Relaxed structures: Fm-3m LiF(100) on I41/a BaWO4(001)

4 cells of LiF(100) on 1 of BaWO4(001), with [01-1] along [100]; the film is strained by +0.0% and +0.0% in the plane and +0.2% along its normal. The learned potential PET-MAD placed the film on the substrate, for up to three pairs of terminations. DFT then relaxed up to 6 Å on each side of the interface, with the rest of the substrate held and the rest of the film rigid, and the same atoms of each slab alone.

The interface (6 Ba, 36 F, 36 Li, 24 O and 6 W atoms), relaxed in r2SCAN+rVV10:
108
Lattice="5.609 0 0 0 5.609 0 0 0 50.4" pbc="T T F"
O 4.385 2.014 7.336
O 1.208 3.602 7.336
W 5.605 2.802 8.341
Ba 2.805 5.607 8.256
O 0.81 1.493 9.275
O 4.795 4.106 9.287
O 3.533 1.507 10.412
O 2.076 4.098 10.41
Ba 0.001 0 11.398
W 2.805 2.803 11.4
O 1.509 2.088 12.398
O 4.1 3.521 12.398
O 4.1 0.717 13.538
O 1.509 4.892 13.538
W 2.804 0 14.538
Ba 0 2.804 14.538
O 2.088 1.295 15.537
O 3.521 4.314 15.537
O 4.892 1.295 16.678
O 0.717 4.314 16.678
W 0 0 17.678
Ba 2.804 2.804 17.678
O 1.295 0.717 18.678
O 4.314 4.892 18.678
O 4.314 2.088 19.818
O 1.295 3.521 19.818
W 0.001 2.803 20.819
Ba 2.806 5.606 20.797
O 0.75 1.523 21.814
O 4.872 4.089 21.816
O 3.636 1.513 22.874
O 1.995 4.105 22.901
W 2.82 2.801 23.821
Ba 0.006 0.001 23.987
O 1.625 1.999 24.85
O 4.03 3.582 24.849
F 0.027 5.587 26.705
Li 1.469 1.463 26.928
Li 4.195 4.098 26.926
F 2.832 5.586 27.023
Li 4.218 1.408 27.199
F 0.026 2.78 27.151
F 2.832 2.78 27.226
Li 1.445 4.152 27.193
F 1.414 1.349 29.092
F 4.251 1.348 29.102
Li 0.028 2.78 29.079
Li 2.832 2.78 29.111
F 1.413 4.212 29.1
F 4.251 4.21 29.092
Li 2.832 5.584 29.054
Li 0.028 5.584 29.168
Li 1.432 1.375 31.082
Li 4.232 1.374 31.098
F 0.028 2.779 31.086
F 2.832 2.779 31.081
Li 1.432 4.184 31.098
Li 4.232 4.184 31.082
F 0.028 5.584 31.108
F 2.832 5.584 31.092
F 1.43 1.377 33.082
F 4.235 1.377 33.082
Li 0.028 2.779 33.082
Li 2.832 2.779 33.082
F 1.43 4.181 33.082
F 4.235 4.181 33.082
Li 0.028 5.583 33.082
Li 2.832 5.583 33.082
Li 1.43 1.377 35.07
Li 4.235 1.377 35.07
F 0.028 2.779 35.07
F 2.832 2.779 35.07
Li 1.43 4.181 35.07
Li 4.235 4.181 35.07
F 0.028 5.583 35.07
F 2.832 5.583 35.07
F 1.43 1.377 37.057
F 4.235 1.377 37.057
Li 0.028 2.779 37.057
Li 2.832 2.779 37.057
F 1.43 4.181 37.057
F 4.235 4.181 37.057
Li 0.028 5.583 37.057
Li 2.832 5.583 37.057
Li 1.43 1.377 39.045
Li 4.235 1.377 39.045
F 0.028 2.779 39.045
F 2.832 2.779 39.045
Li 1.43 4.181 39.045
Li 4.235 4.181 39.045
F 0.028 5.583 39.045
F 2.832 5.583 39.045
F 1.433 1.376 41.034
F 4.237 1.376 41.034
Li 0.032 2.78 41.045
Li 2.837 2.78 41.045
F 1.433 4.181 41.034
F 4.237 4.181 41.034
Li 0.032 5.585 41.045
Li 2.837 5.585 41.045
Li 1.432 1.375 42.979
Li 4.236 1.375 42.979
Li 1.432 4.179 42.979
Li 4.236 4.179 42.979
F 0.033 2.778 43.061
F 2.837 2.778 43.061
F 0.033 5.583 43.061
F 2.837 5.583 43.061

The strained slab of Fm-3m LiF(100) alone (36 F and 36 Li atoms), relaxed in r2SCAN+rVV10:
72
Lattice="5.609 0 0 0 5.609 0 0 0 30.24" pbc="T T F"
F 0.031 2.776 7.143
F 2.836 2.776 7.143
F 0.031 5.58 7.143
F 2.836 5.58 7.143
Li 1.432 1.372 7.202
Li 4.237 1.372 7.202
Li 1.432 4.177 7.202
Li 4.237 4.177 7.202
Li 0.029 2.775 9.144
Li 2.833 2.775 9.144
Li 0.029 5.58 9.144
Li 2.833 5.58 9.144
F 1.433 1.373 9.158
F 4.237 1.373 9.158
F 1.433 4.178 9.158
F 4.237 4.178 9.158
Li 1.43 1.374 11.143
Li 4.235 1.374 11.143
F 0.03 2.776 11.142
F 2.834 2.776 11.142
Li 1.43 4.178 11.143
Li 4.235 4.178 11.143
F 0.03 5.581 11.142
F 2.834 5.581 11.142
F 1.431 1.375 13.134
F 4.235 1.375 13.134
Li 0.028 2.777 13.134
Li 2.833 2.777 13.134
F 1.431 4.179 13.134
F 4.235 4.179 13.134
Li 0.028 5.581 13.134
Li 2.833 5.581 13.134
Li 1.431 1.375 15.122
Li 4.235 1.375 15.122
F 0.028 2.777 15.122
F 2.833 2.777 15.122
Li 1.431 4.179 15.122
Li 4.235 4.179 15.122
F 0.028 5.581 15.122
F 2.833 5.581 15.122
F 1.431 1.375 17.109
F 4.235 1.375 17.109
Li 0.028 2.777 17.109
Li 2.833 2.777 17.109
F 1.431 4.179 17.109
F 4.235 4.179 17.109
Li 0.028 5.581 17.109
Li 2.833 5.581 17.109
Li 1.431 1.375 19.097
Li 4.235 1.375 19.097
F 0.028 2.777 19.097
F 2.833 2.777 19.097
Li 1.431 4.179 19.097
Li 4.235 4.179 19.097
F 0.028 5.581 19.097
F 2.833 5.581 19.097
F 1.433 1.374 21.086
F 4.238 1.374 21.086
Li 0.033 2.778 21.097
Li 2.837 2.778 21.097
F 1.433 4.179 21.086
F 4.238 4.179 21.086
Li 0.033 5.583 21.097
Li 2.837 5.583 21.097
Li 1.432 1.373 23.031
Li 4.237 1.373 23.031
Li 1.432 4.177 23.031
Li 4.237 4.177 23.031
F 0.033 2.776 23.113
F 2.838 2.776 23.113
F 0.033 5.581 23.113
F 2.838 5.581 23.113
